Relaxed crystal structures

V2P (P-62m), relaxed in r2SCAN:
{"group": "P-62m", "cell": {"a": 6.382, "c": 3.179}, "sites": [["V", "3f", 0.4036, 0, 0], ["V", "3g", 0.7411, 0, 0.5], ["P", "1a", 0, 0, 0], ["P", "2d", "1/3", "2/3", 0.5]]}

Ti3Co3BP2 (P-62m), relaxed in r2SCAN:
{"group": "P-62m", "cell": {"a": 5.918, "c": 3.429}, "sites": [["Ti", "3f", 0.399, 0, 0], ["Co", "3g", 0.7605, 0, 0.5], ["B", "1a", 0, 0, 0], ["P", "2d", "1/3", "2/3", 0.5]]}
